Relaxed structures: IrTl on amorphous Al2O3

The learned potential PET-MAD made the oxide and the electrode by melting and quenching. DFT then relaxed the atoms toward forces of 0.1 eV/Å.

A periodic stack of oxide and electrode (Al58Ir29O87Tl28), relaxed in r2SCAN:
202
Lattice="10.5 0 0 0 10.5 0 0 0 27.6568" pbc="T T T"
O 7.095 8.331 0.009
Al 9.439 3.241 0.398
O 1.45 5.833 0.477
O 6.46 5.603 0.63
Al 10.31 6.263 0.659
O 0.729 3.125 1.031
O 3.837 1.602 1.143
O 8.633 1.806 1.198
O 3.652 4.495 1.157
O 6.068 3.125 1.341
O 9.388 4.854 1.297
O 2.036 9.483 1.314
O 6.236 0.113 1.393
Al 4.453 10.291 1.428
Al 9.499 0.268 1.561
Al 6.948 1.665 1.717
Al 6.818 8.909 1.709
Al 2.352 5.442 1.902
O 10.329 7.609 1.867
O 5.037 8.524 1.886
Al 4.403 3.075 1.965
O 0.419 0.943 2.27
Al 6.524 5.796 2.392
Al 1.379 8.261 2.394
O 8.5 9.515 2.355
O 2.634 7.073 2.619
O 7.341 7.364 2.595
Al 1.989 0.277 2.829
Al 0.891 2.788 2.768
Al 9.11 4.62 3.035
Al 8.98 7.812 3.118
O 3.76 10.466 3.11
O 7.392 4.505 3.247
Al 4.274 7.546 3.153
O 1.648 4.547 3.275
O 5.037 5.96 3.31
O 6.973 1.764 3.439
O 2.158 1.903 3.621
O 9.871 3.169 3.645
O 4.853 3.329 3.658
O 9.429 6.121 3.75
O 1.161 9.406 3.751
Al 6.637 3.319 4.362
Al 4.41 4.696 4.748
O 4.303 8.462 4.655
O 9.446 8.246 4.826
Al 4.413 10.231 4.755
O 9.238 0.501 4.851
Al 7.481 0.869 4.854
Al 1.859 5.044 5.088
Al 10.434 9.675 5.083
Al 9.647 2.253 5.2
O 3.319 6.086 5.197
O 6.051 0.024 5.263
Al 2.31 2.114 5.384
O 7.904 2.536 5.542
O 2.999 3.719 5.536
Al 9.605 6.525 5.461
O 5.942 4.438 5.636
O 3.169 0.568 5.823
O 0.68 2.322 5.93
O 0.571 5.776 5.906
Al 4.04 7.444 6.099
O 8.261 6.132 6.448
O 0.698 9.814 6.584
O 5.593 6.968 6.681
Al 6.653 5.619 6.761
Al 2.324 9.963 7.038
Tl 7.402 8.887 7.052
O 3.22 8.512 7.162
Tl 3.016 5.799 8.659
Tl 4.873 2.863 8.759
Tl 9.635 5.01 8.811
Tl 5.204 8.667 9.22
Tl 2.952 0.368 9.611
Tl 0.824 8.067 9.637
Tl 6.377 5.604 9.681
Tl 1.432 3.226 10.244
Tl 8.264 8.483 10.309
Tl 10.361 0.375 10.977
Ir 3.893 4.405 11.104
Tl 6.982 1.073 11.153
Ir 1.816 6.101 11.251
Ir 4.397 6.926 11.266
Ir 4.391 1.91 11.458
Tl 8.907 3.553 11.723
Ir 9.765 6.287 11.676
Ir 4.672 9.8 11.699
Ir 7.039 6.796 12.159
Ir 2.521 8.392 12.338
Ir 2.574 0.507 12.584
Tl 6.055 4.158 12.78
Ir 6.813 9.537 13.036
Ir 0.595 2.063 13.168
Ir 2.958 3.098 13.23
Ir 9.035 8.37 13.228
Ir 0.769 4.63 13.269
Ir 3.161 5.825 13.408
Ir 4.832 7.944 13.561
Ir 0.527 9.887 13.659
Ir 0.771 7.168 13.757
Ir 8.93 5.93 14.059
Tl 8.622 0.787 14.177
Ir 9.339 3.429 14.625
Ir 2.954 9.453 14.68
Ir 7.017 7.425 14.838
Tl 5.284 0.56 14.869
Ir 4.891 3.264 15.174
Ir 7.094 4.806 15.3
Ir 4.812 5.885 15.402
Ir 2.594 4.428 15.529
Tl 2.223 1.484 15.667
Ir 0.256 5.487 15.847
Ir 2.498 7.1 15.761
Tl 10.274 8.584 16.049
Ir 4.854 8.415 16.135
Tl 7.251 2.419 16.652
Tl 0.088 3.061 17.235
Tl 7.253 9.033 17.281
Tl 8.475 5.956 17.487
Tl 2.787 9.482 17.814
Tl 4.185 3.371 18.033
Tl 1.745 5.871 18.121
Tl 4.985 6.611 18.266
Tl 8.999 0.874 18.758
Tl 10.427 8.508 19.242
O 1.88 3.616 20.457
Al 2.101 5.3 20.745
O 3.164 8.363 20.856
O 6.568 4.821 21.008
O 6.217 9.907 21.136
O 7.661 2.311 21.324
Al 8.088 4.116 21.348
O 8.841 8.029 21.319
O 9.823 3.428 21.507
O 0.993 6.62 21.535
O 5.711 7.492 21.531
Al 4.634 8.985 21.496
Al 1.127 2.78 21.745
Al 5.321 5.749 21.739
Al 7.221 8.469 21.674
O 0.169 1.106 21.782
O 3.556 5.446 21.781
Al 6.603 0.997 21.907
Al 9.831 6.925 22.223
Al 2.229 7.823 22.213
Al 9.128 1.792 22.277
O 8.893 5.432 22.425
O 5.291 1.645 22.728
O 8.087 0.387 22.842
O 2.264 1.684 22.807
O 1.178 9.064 22.937
Al 1.14 0.334 23.022
O 4.079 9.654 22.985
O 1.278 4.261 23.085
Al 10.022 4.31 23.317
Al 3.825 1.962 23.535
O 7.193 8.423 23.463
O 5.689 5.717 23.56
Al 2.776 5.101 23.667
O 2.746 6.973 23.678
O 9.496 2.666 23.789
O 3.982 3.699 23.894
O 10.086 7.218 24.025
Al 6.135 7.275 24.264
Al 7.884 9.898 24.29
Al 5.558 4.209 24.516
O 0.338 0.096 24.617
O 6.94 3.104 24.61
Al 0.438 8.744 24.595
Al 4.659 9.901 24.578
O 6.315 10.405 24.945
O 9.402 4.813 24.973
O 4.787 8.149 25.033
O 3.885 0.97 25.059
Al 8.739 3.14 25.341
Al 8.981 6.466 25.293
O 9.021 9.014 25.332
Al 6.687 1.536 25.462
O 2.719 5.454 25.483
Al 3.201 7.217 25.477
O 8.409 1.156 25.603
O 7.163 6.696 25.607
O 1.845 8.52 25.891
Al 10.107 0.72 26.14
O 5.268 4.548 26.235
O 10.266 2.583 26.479
O 2.978 3.034 26.714
O 5.743 2.048 26.795
O 1.37 0.739 26.925
Al 4.048 1.518 26.863
Al 3.577 4.87 26.927
O 9.522 7.031 26.932
O 8.059 3.632 26.974
O 4.218 6.734 27.02
Al 8.717 8.645 27.028
Al 6.028 6.885 27.126
Al 1.423 2.48 27.213
Al 2.228 9.726 27.212
O 3.939 10.177 27.29
Al 6.389 3.888 27.442
O 9.62 10.074 27.573

A periodic stack of oxide and electrode (Al58Ir29O87Tl28), relaxed in r2SCAN:
202
Lattice="10.5 0 0 0 10.5 0 0 0 28.433" pbc="T T T"
O 6.05 4.365 0.309
Al 2.715 6.684 0.252
O 8.892 5.389 0.389
Al 0.215 1.29 0.525
O 2.708 4.94 0.477
O 6.326 6.842 0.474
Al 5.6 2.669 0.611
O 3.844 2.234 0.72
O 1.605 0.152 0.873
Al 3.425 0.475 0.864
O 0.929 6.899 1.04
Al 2.529 3.384 1.056
Al 1.012 8.733 1.114
Al 7.267 5.512 1.212
Al 5.554 8.39 1.224
O 9.681 9.05 1.377
O 3.937 7.429 1.544
Al 10.006 6.109 1.588
O 4.814 10.216 1.671
O 10.039 1.986 1.988
O 6.081 2.22 2.225
O 8.679 6.969 2.426
O 7.922 0.061 2.588
Al 6.162 0.469 2.742
O 0.082 4.925 2.737
O 6.505 8.446 2.687
O 1.845 8.679 2.73
O 2.123 3.129 2.764
O 7.238 4.908 2.839
Al 8.366 8.8 2.858
Al 0.355 3.212 2.996
Al 3.152 7.402 3.187
Al 9.063 1.23 3.429
Al 6.479 3.478 3.61
O 2.532 5.813 3.741
Al 7.917 6.317 3.962
O 7.704 2.233 4.101
O 4.728 3.757 4.1
Al 0.941 9.203 4.138
Al 2.909 3.989 4.229
O 10.028 10.269 4.189
Al 0.669 5.771 4.335
O 5.754 10.387 4.335
O 10.204 2.372 4.357
O 4.088 8.205 4.511
Al 5.989 8.449 4.482
O 8.122 8.214 4.586
O 6.236 6.613 4.669
O 9.341 5.675 4.827
O 0.729 7.549 4.803
O 1.25 4.248 5.171
O 2.013 10.076 5.216
O 6.86 4.086 5.449
O 3.219 2.576 5.615
Al 7.754 2.509 5.919
Al 0.205 2.976 5.916
Al 4.885 3.285 5.91
Al 3.261 8.962 5.917
Al 5.742 0.192 6.084
Al 9.966 0.163 6.066
Al 6.21 5.619 6.119
O 8.46 0.929 6.285
Al 2.563 1.058 6.262
O 6.377 9.004 6.294
O 5.993 1.93 6.375
O 0.774 1.39 6.548
Al 8.035 8.284 6.483
O 9.2 3.598 6.636
Al 9.154 5.395 6.577
Al 0.64 7.688 6.647
O 4.024 10.448 6.573
O 9.838 8.968 6.664
O 4.778 4.849 6.752
O 7.693 6.426 6.845
O 2.319 7.991 6.981
O 0.029 6.196 7.231
Tl 2.821 5.679 8.397
Tl 3.044 2.102 9.227
Tl 7.957 8.686 9.347
Tl 2.421 9.387 10.016
Tl 8.315 2.88 10.074
Tl 5.648 4.63 10.093
Tl 6.183 0.569 10.291
Tl 0.041 7.312 10.738
Tl 0.682 3.923 10.787
Tl 10.255 0.438 10.895
Tl 5.048 7.837 10.956
Ir 3.751 0.785 11.653
Ir 3.712 3.435 11.655
Tl 7.857 6.108 11.783
Ir 7.699 8.889 12.104
Tl 2.632 5.712 12.527
Ir 1.805 2.104 12.747
Ir 7.721 0.942 12.841
Ir 7.657 3.543 12.827
Ir 1.861 9.97 12.931
Ir 5.477 2.225 13.006
Ir 5.489 4.924 13.126
Ir 5.489 9.961 13.113
Ir 9.832 2.333 13.201
Ir 9.918 5.039 13.321
Ir 0.929 7.647 13.339
Ir 3.552 8.107 13.418
Ir 9.765 9.849 13.5
Ir 6.118 7.43 13.676
Ir 8.957 7.446 14.12
Ir 3.592 0.815 14.343
Ir 3.638 3.549 14.355
Ir 7.413 9.475 14.729
Ir 1.056 3.64 14.76
Ir 0.92 0.988 14.963
Ir 0.436 6.115 15.414
Ir 4.749 9.105 15.422
Tl 8.091 4.607 15.543
Ir 0.414 8.905 15.639
Tl 8.694 1.34 15.681
Ir 2.581 7.557 15.758
Tl 5.226 5.922 15.88
Tl 5.584 2.186 16.188
Ir 2.627 5.052 16.275
Ir 2.684 2.299 16.422
Ir 2.585 10.107 16.439
Tl 8.757 7.552 16.952
Tl 6.712 9.905 17.44
Tl 0.428 3.704 17.606
Tl 10.467 0.04 18
Tl 4.155 8.203 18.147
Tl 1.192 6.942 18.449
Tl 8.167 2.744 18.581
Tl 3.836 4.122 18.62
Tl 2.889 0.933 18.943
Tl 6.634 6.1 18.929
Tl 6.464 0.705 20.57
O 3.393 9.127 21.33
O 0.021 3.033 21.442
O 6.42 7.903 21.429
O 8.662 0.428 21.79
O 1.613 5.688 21.768
O 0.516 10.395 21.834
Al 10.083 1.444 21.921
Al 4.775 8.265 21.915
O 5.922 3.619 22.055
O 9.413 7.763 22.133
O 4.379 6.434 22.191
Al 2.055 9.7 22.232
Al 0.776 4.199 22.413
Al 0.433 6.879 22.364
Al 5.661 5.237 22.578
Al 7.637 7.555 22.586
Al 9.418 9.575 22.674
Al 3.067 5.463 22.948
O 1.538 8.108 23.01
O 2.282 3.813 23.253
O 5.073 9.434 23.328
O 7.061 6.042 23.422
O 6.848 1.201 23.489
Al 5.83 2.672 23.522
O 10.423 5.484 23.516
O 7.832 8.963 23.638
O 2.344 0.23 23.713
O 9.979 1.818 23.793
O 4.604 4.624 23.991
O 4.367 1.821 24.235
Al 6.589 10.074 24.152
O 10.204 9.8 24.284
Al 8.275 1.887 24.363
Al 4.019 10.4 24.431
O 7.271 3.414 24.526
Al 3.044 2.926 24.571
O 2.856 6.287 24.563
Al 0.804 0.739 24.678
Al 2.094 7.835 24.654
Al 7.231 5.125 24.979
Al 10.371 5.874 25.225
O 1.616 2.188 25.44
O 3.141 9.012 25.414
O 0.544 7.487 25.473
Al 4.068 5.442 25.624
O 5.536 10.262 25.593
O 8.119 0.809 25.719
O 8.703 5.634 25.816
Al 10.168 9.046 25.87
O 3.191 3.941 26.081
O 5.889 5.472 26.091
O 0.951 10.263 26.349
O 0.439 4.768 26.528
Al 1.604 3.433 26.74
Al 2.483 9.588 26.948
O 9.058 8.588 27.05
Al 8.072 1.607 27.243
O 8.722 3.143 27.208
O 3.908 6.411 27.239
Al 9.27 4.703 27.254
Al 5.652 10.48 27.314
O 3.867 10.472 27.639
O 6.34 1.574 27.828
Al 5.464 5.795 27.785
O 2.13 8.37 28.116
O 9.194 0.651 28.24
O 1.243 2.681 28.335
O 6.669 9.418 28.377
Al 8.561 9.465 28.418

A periodic stack of oxide and electrode (Al58Ir29O87Tl28), relaxed in r2SCAN:
202
Lattice="10.5 0 0 0 10.5 0 0 0 28.23" pbc="T T T"
O 4.612 2.006 0.037
O 3.949 4.944 0.03
O 10.171 6.959 0.192
O 5.92 9.957 0.233
O 6.773 3.717 0.267
Al 5.802 8.246 0.404
Al 5.089 3.685 0.523
O 0.39 1.268 0.639
Al 0.595 3.031 0.834
O 7.503 7.736 0.832
Al 2.428 4.933 0.963
Al 5.709 0.92 1.054
O 0.48 9.167 1.184
O 4.363 7.971 1.34
Al 7.911 3.193 1.445
O 7.395 1.438 1.656
O 2.198 3.276 1.657
O 9.665 3.561 1.738
O 1.669 6.191 1.935
Al 0.288 7.447 1.912
Al 0.799 0.185 2.031
O 4.771 3.711 2.322
O 4.726 1.085 2.54
O 9.247 6.559 2.62
Al 7.654 7.373 2.647
O 6.086 6.479 2.728
Al 8.098 0.321 2.842
O 2.305 0.655 2.771
Al 3.341 2.44 2.752
O 7.615 4.232 2.837
Al 4.556 7.392 2.942
O 9.871 0.315 3.043
O 7.511 9.154 3.106
Al 5.961 4.752 3.173
Al 9.349 4.824 3.247
Al 3.787 10.427 3.481
O 3.66 6.085 3.728
O 0.897 7.793 3.691
Al 1.838 6.189 3.753
O 0.5 4.968 4.024
O 4.364 8.836 4.003
O 2.784 3.002 4.393
O 7.911 0.9 4.489
O 7.562 7.221 4.743
Al 9.877 0.454 4.841
O 6.016 4.765 4.905
Al 7.575 8.951 4.929
O 3.785 0.676 5.053
O 10.343 2.122 5.093
O 8.808 4.67 5.121
Al 0.216 8.417 5.251
O 9.204 9.377 5.357
O 0.992 10.073 5.407
Al 1.357 2.897 5.559
Al 7.41 5.719 5.61
Al 3.848 5.804 5.603
O 2.098 6.018 5.593
Al 3.847 2.393 5.787
Al 0.397 5.545 5.812
Al 4.715 8.818 5.896
O 6.335 9.796 5.91
Al 6.953 1.107 5.97
Al 9.265 3.207 6.103
O 4.893 7.1 6.097
Al 2.477 0.118 6.2
O 5.593 2.23 6.168
O 10.256 7.073 6.241
O 4.061 4.193 6.414
O 0.353 3.979 6.616
Al 5.822 3.972 6.565
O 2.32 1.859 6.654
O 8.14 2.113 6.789
O 3.423 9.379 6.899
O 7.015 5.069 7.192
Tl 6.571 7.399 8.691
Tl 9.855 7.802 8.864
Tl 1.801 9.928 9.321
Tl 4.056 2.954 9.792
Tl 5.569 0.18 10.382
Tl 8.942 0.243 10.416
Tl 0.871 2.717 10.482
Tl 2.212 5.866 10.496
Tl 7.242 2.863 11.068
Tl 5.556 5.812 11.114
Tl 9.382 5.402 11.27
Ir 2.906 0.709 11.408
Tl 0.505 8.486 12.016
Tl 4.157 8.52 11.989
Tl 7.827 7.986 12.166
Ir 0.394 0.766 12.482
Ir 3.716 4.252 12.602
Ir 4.784 1.891 12.836
Ir 1.036 4.554 12.935
Ir 6.844 10.49 13.027
Ir 8.681 1.701 13.246
Ir 6.257 4.053 13.412
Ir 2.265 6.863 13.421
Ir 2.218 2.312 13.451
Ir 2.468 10.165 13.725
Ir 8.918 4.267 13.829
Ir 4.808 6.108 13.972
Ir 9.333 9.793 14.097
Ir 6.351 8.234 14.55
Ir 4.851 10.387 14.613
Ir 0.235 6.065 14.827
Ir 6.321 1.984 14.876
Ir 7.155 5.86 14.917
Ir 2.677 4.732 15.004
Ir 0.961 8.576 15.108
Ir 0.581 0.873 15.216
Ir 0.448 3.405 15.176
Ir 3.662 8.165 15.158
Ir 8.86 7.672 15.401
Ir 8.761 2.216 15.789
Ir 7.364 10.325 15.775
Tl 3.665 2.412 16.043
Ir 2.691 10.365 16.306
Ir 9.098 4.88 16.467
Tl 4.503 6.041 16.81
Tl 6.614 3.776 17.048
Tl 9.851 9.6 17.329
Tl 1.333 5.183 17.452
Tl 7.192 7.751 17.567
Tl 5.169 10.109 17.583
Tl 2.159 8.13 17.89
Tl 0.135 2.32 17.987
Tl 7.759 1.118 18.48
Tl 3.847 3.697 19.02
Tl 2.571 0.776 19.057
Tl 9.206 5.524 19.129
Tl 5.671 6.245 19.864
O 3.487 7.187 21.115
O 1.891 4.521 21.288
O 5.202 9.751 21.277
O 8.934 2.556 21.366
Al 2.163 6.179 21.596
O 0.595 7.08 21.696
O 5.992 2.273 21.911
Al 4.03 8.651 21.893
O 0.894 1.738 21.971
Al 7.553 3.231 21.999
O 7.559 5.066 22.004
Al 9.046 6.281 21.953
O 2.445 9.583 21.985
Al 6.112 0.411 22.148
O 10.152 9.985 22.13
Al 0.88 8.746 22.209
Al 9.669 1.294 22.292
O 8.283 7.778 22.344
O 3.263 2.164 22.392
Al 1.741 3.224 22.353
O 7.831 0.317 22.477
Al 2.208 0.718 22.588
Al 4.696 3.012 22.866
Al 8.653 9.332 22.901
O 4.829 4.801 22.961
Al 6.545 5.063 23.448
O 2.395 6.152 23.426
O 9.695 5.822 23.647
O 4.42 8.076 23.591
O 5.382 0.193 23.783
O 7.251 3.443 23.84
O 0.811 8.356 23.948
Al 4.114 6.274 23.983
Al 0.806 6.606 24.046
O 9.768 1.959 24.053
O 1.62 0.431 24.247
O 1.721 3.362 24.19
O 6.085 6.246 24.603
O 9.095 9.602 24.631
O 4.65 2.787 24.68
Al 8.403 2.627 24.96
Al 4.817 9.28 24.974
Al 0.387 9.74 25.031
Al 5.583 1.333 25.112
Al 0.906 1.894 25.067
Al 3.133 3.603 25.305
Al 9.306 5.528 25.4
O 7.327 1.271 25.626
O 3.692 5.314 25.563
O 6.567 8.946 25.594
O 0.475 6.051 25.733
O 8.973 3.939 25.918
Al 6.682 7.204 25.909
Al 7.982 10.068 25.923
O 4.502 0.323 26.045
O 3.8 8.203 26.078
O 0.089 0.771 26.205
O 8.354 6.826 26.318
O 2.444 2.36 26.376
O 0.837 8.886 26.547
Al 3.98 6.362 27.022
Al 2.478 8.671 27.141
Al 3.423 1.101 27.2
O 5.647 6.964 27.316
Al 0.821 6.133 27.418
O 8.902 9.547 27.385
O 2.383 6.918 27.663
Al 0.281 10.264 27.691
Al 8.774 7.817 27.834
O 2.455 10.297 27.839
O 1.065 4.5 28.07

A periodic stack of oxide and electrode (Al58Ir29O87Tl28), relaxed in r2SCAN:
202
Lattice="10.5 0 0 0 10.5 0 0 0 29.0292" pbc="T T T"
O 7.982 9.821 0.103
Al 3.779 1.458 0.227
O 4.619 3.026 0.164
Al 9.419 5.513 0.416
O 5.721 7.735 0.388
O 5.025 0.065 0.562
Al 2.284 5.836 0.629
O 8.881 3.768 0.652
Al 4.269 8.843 0.738
Al 9.887 9.795 0.682
Al 6.215 3.409 0.761
O 1.279 9.807 0.751
Al 6.738 0.198 0.967
O 9.915 1.02 0.982
O 7.141 1.926 0.991
O 0.574 5.415 1.009
O 8.263 6.571 1.022
O 2.82 7.402 1.229
Al 1.291 1.059 1.456
Al 6.649 6.618 1.506
Al 8.943 2.294 1.72
O 5.815 4.985 1.673
O 3.124 1.507 2.038
O 2.691 4.787 2.109
O 9.614 8.867 2.138
O 0.508 2.682 2.434
Al 0.963 4.408 2.515
O 4.103 9.133 2.52
O 6.902 9.923 2.62
Al 4.33 4.951 2.737
Al 3.067 7.758 2.924
O 6.944 7.331 3.148
Al 8.136 8.681 3.103
O 0.932 0.258 3.225
O 8.266 2.171 3.301
O 4.307 6.575 3.423
Al 0.294 9.135 3.457
Al 3.786 2.128 3.556
Al 5.337 9.854 3.571
O 5.233 1.09 3.896
O 4.657 3.679 3.869
O 0.178 4.869 3.943
O 1.634 8.021 3.916
Al 0.777 1.821 4.023
Al 6.999 1.604 4.331
Al 5.689 7.136 4.426
O 2.324 2.587 4.535
O 9.315 8.74 4.471
O 5.315 8.742 4.895
O 7.547 0.3 5.348
O 6.011 5.692 5.339
O 10.369 1.454 5.445
O 6.7 2.844 5.544
O 2.345 5.741 5.508
Al 10.399 5.102 5.624
Al 5.386 4.029 5.704
Al 1.676 7.332 5.685
Al 2.484 4.02 5.813
O 10.486 6.841 6.068
Al 9.245 8.111 6.136
Al 8.992 0.57 6.195
O 8.75 4.725 6.151
O 0.844 3.805 6.546
O 3.967 3.626 6.556
Al 7.34 5.793 6.552
O 7.738 7.437 6.561
O 1.9 8.759 6.627
Al 7.839 3.327 6.822
O 9.707 9.629 6.935
Al 0.259 2.225 7.07
O 8.931 2.05 7.325
Tl 5.291 10.09 7.283
O 6.628 4.453 7.462
Al 0.91 9.759 7.64
O 1.101 0.971 7.863
Tl 3.76 6.218 9.161
Tl 4.895 2.536 9.256
Tl 6.987 8.477 9.485
Tl 0.187 8.518 9.931
Tl 10.21 4.921 9.982
Tl 7.067 4.662 10.314
Tl 3.487 9.432 10.363
Tl 7.746 0.816 10.731
Tl 2.338 3.426 11.006
Tl 0.815 0.968 11.32
Ir 8.235 6.946 11.377
Ir 5.39 7.239 11.46
Ir 4.675 4.764 11.625
Ir 2.841 6.826 11.885
Ir 0.258 6.814 12.042
Ir 9.303 9.287 12.327
Ir 9.275 2.205 12.606
Ir 1.502 9.131 12.619
Tl 4.191 0.796 12.955
Ir 9.399 4.652 12.967
Ir 6.834 8.613 13.119
Ir 6.714 5.859 13.232
Ir 1.549 4.934 13.288
Ir 4.139 8.631 13.276
Tl 6.6 3.031 13.524
Ir 3.793 3.366 13.625
Ir 7.729 0.421 13.801
Ir 8.891 7.182 13.851
Ir 4.184 5.885 13.983
Ir 10.318 0.245 14.273
Ir 2.038 7.308 14.406
Tl 1.505 2.281 14.556
Ir 2.407 9.879 15.024
Ir 5.704 9.87 15.125
Ir 8.182 4.83 15.241
Ir 0.136 5.829 15.383
Ir 0.06 8.464 15.402
Tl 8.983 2.299 15.742
Ir 6.148 6.423 15.672
Tl 4.581 1.882 15.934
Ir 4.061 7.845 15.9
Ir 8.242 9.835 16.085
Tl 2.689 4.784 16.259
Ir 8.495 7.204 16.421
Ir 6.304 8.449 17.191
Tl 0.361 0.22 17.303
Tl 6.403 4.098 17.273
Tl 1.607 7.572 17.648
Tl 3.738 10.073 17.699
Tl 9.86 5.094 18.039
Tl 7.167 0.937 18.231
Tl 4.718 6.373 18.433
Tl 8.645 8.426 18.822
Tl 3.553 3.352 19.077
Tl 5.671 9.028 19.979
Tl 1.205 0.24 20.484
O 9.262 6.011 21.236
Al 9.485 7.699 21.247
O 0.552 3.07 21.841
Al 10.323 4.775 21.767
O 0.401 8.558 21.776
O 1.367 5.527 21.928
O 3.847 4.001 22.009
O 9.29 0.746 22.133
Al 2.344 3.111 22.392
O 2.565 1.359 22.455
O 6.5 5.884 22.53
O 8.37 8.305 22.596
Al 9.719 2.282 22.75
O 8.876 3.885 22.761
Al 4.958 5.007 22.852
Al 9.044 9.884 23.158
Al 1.225 8.589 23.278
Al 2.232 5.712 23.386
Al 7.156 7.311 23.415
O 2.885 9.245 23.381
Al 7.537 4.735 23.483
O 3.93 6.373 23.472
Al 3.376 0.559 23.748
O 2.034 3.993 23.936
O 6.026 3.875 23.983
O 5.912 8.331 24.116
O 1.418 7.08 24.197
Al 4.097 8.091 24.188
O 0.065 9.633 24.179
O 7.819 10.337 24.36
O 9.686 2.079 24.547
O 3.763 2.131 24.6
O 7.916 6.11 24.619
O 4.499 10.252 24.911
Al 6.245 9.946 25.099
Al 5.358 2.656 25.177
Al 2.828 3.604 25.482
Al 8.366 1.232 25.583
O 6.577 1.479 25.645
O 10.285 5.051 25.591
Al 10.336 3.278 25.737
O 2.522 5.405 25.881
Al 0.992 6.417 25.855
O 10.091 7.627 25.939
O 3.616 8.046 25.886
Al 10.447 9.389 25.915
Al 8.866 6.338 26.169
O 1.448 2.637 26.268
O 4.449 3.649 26.345
O 9.031 10.3 26.53
Al 4.068 9.686 26.717
O 8.935 2.678 26.762
O 5.867 9.274 26.82
O 1.358 10.069 26.798
Al 3.351 6.578 26.983
O 5.156 6.226 27.124
O 7.754 7.55 27.093
Al 1.957 1.23 27.262
O 3.68 0.848 27.361
O 1.649 7.123 27.519
Al 6.067 7.631 27.577
O 9.042 5.345 27.705
Al 8.51 9.029 27.676
Al 4.828 4.471 27.841
Al 8.305 3.76 27.958
O 6.609 4.09 28.185
O 3.405 8.886 28.237
O 10.135 8.724 28.304
Al 1.53 8.804 28.276
O 3.348 5.315 28.417
O 1.953 1.734 28.93
